Relaxed structures from a DFT study of these cases:
- rutile TiO2 with 2 Si for Ti in 8 formula units; one quasi-random cell, stress-free
- anatase TiO2 with 2 Si for Ti in 8 formula units; one quasi-random cell, stress-free
- α-PbO2-type TiO2 with 2 Si for Ti in 8 formula units; one quasi-random cell, stress-free
- brookite TiO2 with 2 Si for Ti in 8 formula units; one quasi-random cell, stress-free

They can include metastable forms, forms that only their symmetry keeps from distorting, and reference structures, such as a clean host or a free molecule. Many lattices were held, and may come from another functional. Learned potentials proposed many of the starting structures, and made any amorphous part.

A crystal, started in the rutile structure (Ti3SiO8), relaxed in PBEsol with the lattice free:
{"group": "Cm", "cell": {"a": 13.173, "b": 6.327, "c": 6.477, "beta": 119.02}, "sites": [["O", "2a", 0.0008, 0, 0.7006], ["O", "2a", 0.0103, 0.5, 0.2011], ["O", "2a", 0.0147, 0.5, 0.8366], ["O", "2a", 0.2413, 0.5, 0.0548], ["O", "2a", 0.2421, 0.5, 0.427], ["O", "2a", 0.2503, 0, 0.9417], ["O", "2a", 0.2506, 0, 0.55], ["O", "2a", 0.4978, 0.5, 0.3004], ["O", "4b", 0.1135, 0.3117, 0.6073], ["O", "4b", 0.1293, 0.2061, 0.1305], ["O", "4b", 0.3723, 0.3053, 0.8713], ["O", "4b", 0.3903, 0.1852, 0.3846], ["Si", "2a", 0.0031, 0.5, 0.4595], ["Si", "2a", 0.1272, 0.5, 0.132], ["Ti", "2a", 0.0013, 0, 0.0158], ["Ti", "2a", 0.1269, 0, 0.6272], ["Ti", "2a", 0.2461, 0.5, 0.7699], ["Ti", "2a", 0.2525, 0, 0.2387], ["Ti", "2a", 0.377, 0.5, 0.3982], ["Ti", "2a", 0.3813, 0, 0.8524]]}

A crystal, started in the rutile structure (Ti3SiO8), relaxed in r2SCAN+rVV10 with the lattice free:
{"group": "Cm", "cell": {"a": 13.175, "b": 6.314, "c": 6.466, "beta": 118.94}, "sites": [["O", "2a", 0.0003, 0, 0.7003], ["O", "2a", 0.0109, 0.5, 0.2024], ["O", "2a", 0.0151, 0.5, 0.8383], ["O", "2a", 0.2411, 0.5, 0.055], ["O", "2a", 0.2418, 0.5, 0.4271], ["O", "2a", 0.2499, 0, 0.942], ["O", "2a", 0.2508, 0, 0.5501], ["O", "2a", 0.4981, 0.5, 0.3003], ["O", "4b", 0.1128, 0.3121, 0.6071], ["O", "4b", 0.1292, 0.2069, 0.1309], ["O", "4b", 0.3721, 0.3051, 0.8717], ["O", "4b", 0.3909, 0.1849, 0.3848], ["Si", "2a", 0.0032, 0.5, 0.458], ["Si", "2a", 0.1273, 0.5, 0.1321], ["Ti", "2a", 0.0017, 0, 0.0145], ["Ti", "2a", 0.1266, 0, 0.6267], ["Ti", "2a", 0.2456, 0.5, 0.7681], ["Ti", "2a", 0.2529, 0, 0.2399], ["Ti", "2a", 0.3766, 0.5, 0.396], ["Ti", "2a", 0.3819, 0, 0.8537]]}

A crystal, started in the rutile structure (Ti3SiO8), relaxed in LDA with the lattice free:
{"group": "Cm", "cell": {"a": 13.09, "b": 6.278, "c": 6.372, "beta": 118.85}, "sites": [["O", "2a", 0.0006, 0, 0.7007], ["O", "2a", 0.0098, 0.5, 0.2022], ["O", "2a", 0.0139, 0.5, 0.8291], ["O", "2a", 0.2415, 0.5, 0.4293], ["O", "2a", 0.2415, 0.5, 0.0544], ["O", "2a", 0.2505, 0, 0.55], ["O", "2a", 0.2515, 0, 0.9437], ["O", "2a", 0.4976, 0.5, 0.3004], ["O", "4b", 0.114, 0.3105, 0.6091], ["O", "4b", 0.1289, 0.2069, 0.1297], ["O", "4b", 0.3727, 0.3048, 0.8711], ["O", "4b", 0.39, 0.1861, 0.3864], ["Si", "2a", 0.0033, 0.5, 0.4689], ["Si", "2a", 0.1267, 0.5, 0.1301], ["Ti", "2a", 0.002, 0, 0.0124], ["Ti", "2a", 0.1265, 0, 0.6273], ["Ti", "2a", 0.247, 0.5, 0.763], ["Ti", "2a", 0.2529, 0, 0.2413], ["Ti", "2a", 0.3761, 0.5, 0.3926], ["Ti", "2a", 0.3814, 0, 0.8554]]}

A crystal, started in the columbite structure (Ti3SiO8), relaxed in PBEsol with the lattice free:
{"group": "Pc", "cell": {"a": 6.967, "b": 4.788, "c": 6.954, "beta": 100.43}, "sites": [["O", "2a", 0.0693, 0.1547, 0.6764], ["O", "2a", 0.1765, 0.3117, 0.0424], ["O", "2a", 0.3167, 0.1535, 0.4372], ["O", "2a", 0.4504, 0.3356, 0.8199], ["O", "2a", 0.565, 0.1735, 0.1676], ["O", "2a", 0.6783, 0.3306, 0.5507], ["O", "2a", 0.8491, 0.169, 0.9351], ["O", "2a", 0.9638, 0.3051, 0.335], ["Si", "2a", 0.0845, 0.0041, 0.9244], ["Ti", "2a", 0.4082, 0.4905, 0.568], ["Ti", "2a", 0.593, 0.0051, 0.9038], ["Ti", "2a", 0.9243, 0.4934, 0.6016]]}

A crystal, started in the columbite structure (Ti3SiO8), loosely relaxed in r2SCAN+rVV10 with the lattice free:
{"group": "Pc", "cell": {"a": 6.96, "b": 4.784, "c": 6.954, "beta": 100.52}, "sites": [["O", "2a", 0.0696, 0.1548, 0.6777], ["O", "2a", 0.1761, 0.3104, 0.0427], ["O", "2a", 0.3157, 0.1532, 0.4367], ["O", "2a", 0.4496, 0.3359, 0.8197], ["O", "2a", 0.5659, 0.1739, 0.1673], ["O", "2a", 0.6783, 0.3302, 0.5514], ["O", "2a", 0.8494, 0.1684, 0.9348], ["O", "2a", 0.9636, 0.304, 0.3356], ["Si", "2a", 0.0847, 0.0048, 0.9227], ["Ti", "2a", 0.4077, 0.4908, 0.5683], ["Ti", "2a", 0.5936, 0.0051, 0.9034], ["Ti", "2a", 0.9248, 0.4935, 0.6019]]}

A crystal, started in the columbite structure (Ti3SiO8), loosely relaxed in LDA with the lattice free:
{"group": "Pc", "cell": {"a": 6.909, "b": 4.757, "c": 6.894, "beta": 100.32}, "sites": [["O", "2a", 0.0696, 0.154, 0.6761], ["O", "2a", 0.1763, 0.3124, 0.0427], ["O", "2a", 0.3175, 0.1525, 0.4367], ["O", "2a", 0.4498, 0.3356, 0.82], ["O", "2a", 0.5654, 0.1744, 0.1672], ["O", "2a", 0.6778, 0.3303, 0.5506], ["O", "2a", 0.8489, 0.1697, 0.9348], ["O", "2a", 0.9639, 0.3054, 0.3352], ["Si", "2a", 0.0847, 0.0043, 0.9245], ["Ti", "2a", 0.4086, 0.4905, 0.5683], ["Ti", "2a", 0.5924, 0.0053, 0.9045], ["Ti", "2a", 0.9242, 0.4934, 0.6014]]}

A crystal, started in the brookite structure (Ti3SiO8), relaxed in PBEsol with the lattice free:
{"group": "Pc", "cell": {"a": 5.314, "b": 5.034, "c": 8.965, "beta": 90.19}, "sites": [["O", "2a", 0.1058, 0.3143, 0.2238], ["O", "2a", 0.1476, 0.0863, 0.5142], ["O", "2a", 0.3389, 0.4432, 0.0129], ["O", "2a", 0.3716, 0.2289, 0.7289], ["O", "2a", 0.6116, 0.2764, 0.2729], ["O", "2a", 0.6498, 0.0684, 0.9874], ["O", "2a", 0.8621, 0.4398, 0.4978], ["O", "2a", 0.8994, 0.2201, 0.7574], ["Si", "2a", 0.1106, 0.3787, 0.6261], ["Ti", "2a", 0.3999, 0.1094, 0.1285], ["Ti", "2a", 0.6095, 0.3984, 0.8813], ["Ti", "2a", 0.9112, 0.109, 0.3585]]}

A crystal, started in the brookite structure (Ti3SiO8), loosely relaxed in r2SCAN+rVV10 with the lattice free:
{"group": "Pc", "cell": {"a": 5.311, "b": 5.03, "c": 8.948, "beta": 90.16}, "sites": [["O", "2a", 0.1063, 0.3153, 0.2237], ["O", "2a", 0.1488, 0.0868, 0.5141], ["O", "2a", 0.3385, 0.4442, 0.0128], ["O", "2a", 0.3705, 0.2293, 0.7293], ["O", "2a", 0.6121, 0.2762, 0.2727], ["O", "2a", 0.6507, 0.0691, 0.9879], ["O", "2a", 0.8627, 0.4394, 0.4981], ["O", "2a", 0.8995, 0.2202, 0.7567], ["Si", "2a", 0.1098, 0.3791, 0.6259], ["Ti", "2a", 0.3992, 0.1097, 0.1287], ["Ti", "2a", 0.6085, 0.3981, 0.8806], ["Ti", "2a", 0.9115, 0.1093, 0.3591]]}

A crystal, started in the brookite structure (Ti3SiO8), loosely relaxed in LDA with the lattice free:
{"group": "Pc", "cell": {"a": 5.271, "b": 4.997, "c": 8.896, "beta": 90.09}, "sites": [["O", "2a", 0.1057, 0.3136, 0.2239], ["O", "2a", 0.1482, 0.0858, 0.5142], ["O", "2a", 0.3389, 0.4434, 0.0128], ["O", "2a", 0.3718, 0.2293, 0.7293], ["O", "2a", 0.6115, 0.2764, 0.2729], ["O", "2a", 0.6504, 0.0677, 0.9875], ["O", "2a", 0.8622, 0.4398, 0.4975], ["O", "2a", 0.8989, 0.221, 0.7572], ["Si", "2a", 0.1104, 0.3795, 0.6259], ["Ti", "2a", 0.3995, 0.1097, 0.129], ["Ti", "2a", 0.6097, 0.3976, 0.8803], ["Ti", "2a", 0.9108, 0.1084, 0.3592]]}
